Relaxed structures: F-43m InP(110) on P3221 SiO2(01-11)

4 cells of InP(110) on 3 of SiO2(01-11), with [1-12] along [1-213]; the film is strained by +1.4% and +0.6% in the plane and −0.7% along its normal. The learned potential PET-MAD placed the film on the substrate, for up to three pairs of terminations. DFT then relaxed up to 6 Å on each side of the interface, with the rest of the substrate held and the rest of the film rigid, and the same atoms of each slab alone.

The interface (44 In, 108 O, 44 P and 54 Si atoms), relaxed in r2SCAN+rVV10:
250
Lattice="-2.437 6.8404 0 -12.185 -6.8404 0 0 0 56" pbc="T T F"
O -13.514 -1.362 7.284
O -8.64 -1.362 7.284
O -3.766 -1.362 7.284
O -10.377 -3.368 8.083
O -7.94 3.472 8.083
O -3.065 3.472 8.083
Si -9.454 -2.025 8.398
Si -4.58 -2.025 8.398
Si -2.143 4.815 8.398
O -12.298 -5.225 8.548
O -9.861 1.616 8.548
O -4.987 1.616 8.548
Si -10.875 -4.575 8.968
Si -8.438 2.265 8.968
Si -3.564 2.265 8.968
O -12.319 0.99 9.097
O -7.445 0.99 9.097
O -2.571 0.99 9.097
O -10.539 -0.976 9.187
O -5.665 -0.976 9.187
O -3.228 5.864 9.187
Si -10.815 0.562 9.254
Si -5.941 0.562 9.254
Si -1.067 0.562 9.254
O -13.479 -2.534 9.756
O -8.605 -2.534 9.756
O -6.168 4.306 9.756
O -11.085 -4.132 10.529
O -8.648 2.708 10.529
O -3.774 2.708 10.529
O -10.47 0.84 11.199
O -5.596 0.84 11.199
O -0.722 0.84 11.199
Si -13.465 -2.137 11.287
Si -8.591 -2.137 11.287
Si -6.154 4.703 11.287
O -12.473 -0.868 11.571
O -7.599 -0.867 11.571
O -2.725 -0.868 11.571
Si -12.012 -4.604 11.721
Si -9.575 2.236 11.721
Si -4.701 2.236 11.721
O -10.006 -1.704 11.922
O -5.132 -1.704 11.922
O -2.695 5.136 11.922
Si -11.025 -0.511 12.141
Si -6.151 -0.511 12.141
Si -1.277 -0.511 12.141
O -13.042 -3.454 12.15
O -8.168 -3.454 12.15
O -5.731 3.386 12.15
O -11.078 -4.918 12.977
O -8.641 1.922 12.977
O -3.767 1.922 12.977
O -11.078 -0.194 13.717
O -6.204 -0.194 13.717
O -1.33 -0.194 13.717
Si -11.053 -4.657 14.572
Si -8.616 2.183 14.572
Si -3.742 2.183 14.572
O -12.947 -1.725 14.721
O -8.073 -1.725 14.721
O -3.199 -1.725 14.721
O -10.093 -3.396 14.893
O -7.656 3.445 14.893
O -2.782 3.444 14.893
Si -12.012 -0.438 15.008
Si -7.138 -0.438 15.008
Si -2.264 -0.438 15.008
O -12.53 -4.321 15.123
O -10.093 2.519 15.123
O -5.219 2.519 15.123
O -12.947 0.849 15.295
O -8.073 0.849 15.295
O -3.199 0.849 15.295
Si -13.49 -3.06 15.443
Si -8.616 -3.06 15.443
Si -6.179 3.78 15.443
O -11.078 -0.683 16.298
O -6.204 -0.683 16.298
O -1.33 -0.683 16.298
O -13.515 -2.799 17.039
O -8.641 -2.799 17.039
O -6.204 4.042 17.039
Si -11.053 -0.421 17.894
Si -6.179 -0.421 17.894
Si -1.305 -0.421 17.894
O -10.51 -4.33 18.042
O -8.073 2.51 18.042
O -3.199 2.51 18.042
O -10.093 0.84 18.214
O -5.219 0.84 18.214
O -0.345 0.84 18.214
Si -9.575 -3.043 18.329
Si -7.138 3.797 18.329
Si -2.264 3.797 18.329
O -12.53 -0.085 18.444
O -7.656 -0.085 18.444
O -2.782 -0.085 18.444
O -10.51 -1.756 18.616
O -5.636 -1.756 18.616
O -3.199 5.085 18.616
Si -11.053 -5.665 18.765
Si -8.616 1.176 18.765
Si -3.742 1.176 18.765
O -8.641 -3.287 19.62
O -6.204 3.553 19.62
O -1.33 3.553 19.62
O -11.078 -5.403 20.36
O -8.641 1.437 20.36
O -3.767 1.437 20.36
Si -8.6 -3.06 21.22
Si -13.503 -3.023 21.213
Si -6.131 3.904 21.207
O -10.565 -0.135 21.32
O -5.726 -0.021 21.417
O -12.552 -1.754 21.494
O -5.15 5.16 21.513
O -7.644 -1.812 21.593
O -0.591 -0.071 21.596
Si -9.601 1.122 21.614
Si -4.732 1.237 21.639
O -10.098 -2.733 21.708
Si -11.903 -5.559 21.75
O -5.162 -2.583 21.764
O -2.789 4.141 21.774
O -8.047 -4.4 21.937
O -12.936 -4.333 21.945
O -5.589 2.572 21.934
Si -11.069 -1.485 22.061
Si -6.185 -1.394 22.143
Si -3.69 5.423 22.177
O -8.631 0.718 22.835
O -3.793 0.966 22.911
O -10.933 -5.524 23.052
O -11.095 -1.356 23.649
O -6.199 -1.181 23.75
O -3.746 5.576 23.78
Si -8.5 1.218 24.353
O -7.49 2.471 24.377
Si -3.636 1.378 24.454
O -2.54 2.575 24.55
Si -10.842 -5.462 24.683
O -9.965 1.663 24.837
O -5.791 4.331 24.794
Si -11.736 -1.337 25.14
O -5.028 1.819 25.139
Si -4.699 5.501 25.084
Si -6.923 -1.207 25.192
O -12.698 -0.021 25.181
O -3.104 0.069 25.227
O -12.332 -5.193 25.301
O -9.87 -4.265 25.271
O -12.762 -2.625 25.294
O -7.939 0.044 25.307
Si -6.249 2.88 25.35
O -7.758 -2.577 25.358
Si -1.284 2.797 25.548
Si -8.312 -4.056 25.703
O -10.518 -1.327 26.167
O -5.81 -0.975 26.351
O -3.977 5.34 26.493
P -2.167 2.328 27.657
In -7.361 3.03 27.695
P -5.028 -1.214 27.775
In -2.502 -0.231 27.84
P -9.964 2.291 27.775
P -12.854 -0.93 28.039
In -10.445 -0.251 27.952
In -12.386 -3.258 28.612
In -3.791 3.222 29.691
P -8.767 -1.034 29.776
In -6.318 -0.237 29.787
P -6.213 2.317 29.846
In -8.618 -3.573 29.899
P -3.941 5.753 30.02
P -10.982 -4.504 30.186
In -13.741 -0.197 30.19
P -5.13 -1.073 31.931
In -9.887 -0.211 31.947
P -2.647 2.365 31.893
In -7.435 3.203 31.948
In -2.727 -0.21 32.046
P -9.862 2.362 31.97
In -12.423 -3.598 32.095
P -12.317 -1.061 32.09
P -11.138 -4.489 34.058
In -8.716 -3.631 34.059
P -8.701 -1.069 34.058
In -13.59 -0.211 34.059
In -6.279 -0.211 34.059
P -6.264 2.351 34.058
In -3.842 3.209 34.059
P -3.827 5.771 34.058
In -12.372 -3.631 36.125
P -12.357 -1.069 36.125
P -5.046 -1.069 36.125
In -9.935 -0.211 36.125
In -2.624 -0.211 36.125
P -9.92 2.351 36.125
P -2.609 2.351 36.125
In -7.498 3.209 36.125
P -11.138 -4.489 38.192
In -8.716 -3.631 38.192
P -8.701 -1.069 38.192
In -13.59 -0.211 38.192
In -6.279 -0.211 38.192
P -6.264 2.351 38.192
In -3.842 3.209 38.192
P -3.827 5.771 38.192
In -12.372 -3.631 40.259
P -12.357 -1.069 40.259
P -5.046 -1.069 40.259
In -9.935 -0.211 40.259
In -2.624 -0.211 40.259
P -9.92 2.351 40.259
P -2.609 2.351 40.259
In -7.498 3.209 40.259
P -11.138 -4.489 42.326
In -8.716 -3.631 42.326
P -8.701 -1.069 42.326
In -13.59 -0.211 42.326
In -6.279 -0.211 42.326
P -6.264 2.351 42.326
In -3.842 3.209 42.326
P -3.827 5.771 42.326
In -12.391 -3.622 44.357
P -12.383 -1.053 44.416
P -5.072 -1.053 44.416
In -9.954 -0.202 44.357
In -2.643 -0.202 44.357
P -9.946 2.367 44.416
P -2.635 2.367 44.416
In -7.517 3.218 44.357
P -11.143 -4.487 46.441
P -8.707 -1.067 46.441
P -6.269 2.353 46.441
P -3.833 5.773 46.441
In -8.733 -3.623 46.529
In -13.607 -0.203 46.529
In -6.296 -0.203 46.529
In -3.859 3.218 46.529
In -12.718 -3.387 48.069
In -10.281 0.033 48.069
In -2.97 0.033 48.069
In -7.844 3.453 48.069
P -12.497 -0.969 48.723
P -5.186 -0.969 48.723
P -10.06 2.452 48.723
P -2.749 2.452 48.723

The strained slab of F-43m InP(110) alone (44 In and 44 P atoms), relaxed in r2SCAN+rVV10:
88
Lattice="-2.437 6.8404 0 -12.185 -6.8404 0 0 0 34.56" pbc="T T F"
P -12.498 -0.971 6.738
P -5.188 -0.971 6.738
P -10.062 2.449 6.738
P -2.751 2.449 6.738
In -12.717 -3.393 7.393
In -10.279 0.027 7.393
In -2.969 0.027 7.393
In -7.843 3.447 7.393
In -8.719 -3.631 8.928
In -13.593 -0.211 8.929
In -6.282 -0.211 8.928
In -3.845 3.209 8.928
P -11.138 -4.49 9.03
P -8.701 -1.07 9.03
P -6.264 2.35 9.03
P -3.827 5.77 9.03
In -12.386 -3.622 11.107
P -12.379 -1.052 11.057
P -5.068 -1.052 11.057
In -9.949 -0.202 11.107
In -2.638 -0.202 11.107
P -9.942 2.368 11.056
P -2.631 2.368 11.056
In -7.512 3.218 11.107
P -11.137 -4.491 13.147
In -8.715 -3.633 13.147
P -8.7 -1.071 13.147
In -13.589 -0.213 13.147
In -6.278 -0.213 13.147
P -6.263 2.349 13.147
In -3.841 3.207 13.147
P -3.826 5.769 13.147
In -12.37 -3.633 15.214
P -12.355 -1.071 15.213
P -5.045 -1.071 15.213
In -9.933 -0.213 15.214
In -2.622 -0.213 15.214
P -9.918 2.349 15.213
P -2.608 2.349 15.213
In -7.496 3.207 15.214
P -11.137 -4.491 17.28
In -8.715 -3.633 17.281
P -8.7 -1.071 17.28
In -13.589 -0.213 17.281
In -6.278 -0.213 17.281
P -6.263 2.349 17.28
In -3.841 3.207 17.281
P -3.826 5.769 17.28
In -12.37 -3.633 19.348
P -12.355 -1.071 19.347
P -5.045 -1.071 19.347
In -9.933 -0.213 19.348
In -2.622 -0.213 19.348
P -9.918 2.349 19.347
P -2.608 2.349 19.347
In -7.496 3.207 19.348
P -11.137 -4.491 21.414
In -8.715 -3.633 21.414
P -8.7 -1.071 21.414
In -13.589 -0.213 21.414
In -6.278 -0.213 21.414
P -6.263 2.349 21.414
In -3.841 3.207 21.414
P -3.826 5.769 21.414
In -12.389 -3.624 23.445
In -9.952 -0.204 23.445
In -2.641 -0.204 23.445
In -7.515 3.216 23.445
P -12.382 -1.055 23.504
P -5.071 -1.055 23.504
P -9.945 2.366 23.504
P -2.634 2.366 23.504
P -11.142 -4.489 25.53
P -8.705 -1.069 25.53
P -6.268 2.351 25.53
P -3.831 5.771 25.53
In -8.731 -3.625 25.618
In -13.605 -0.204 25.618
In -6.294 -0.205 25.618
In -3.857 3.216 25.618
In -12.716 -3.389 27.157
In -10.279 0.031 27.157
In -2.968 0.031 27.157
In -7.842 3.451 27.157
P -12.496 -0.97 27.811
P -5.185 -0.97 27.811
P -10.059 2.45 27.811
P -2.748 2.45 27.811
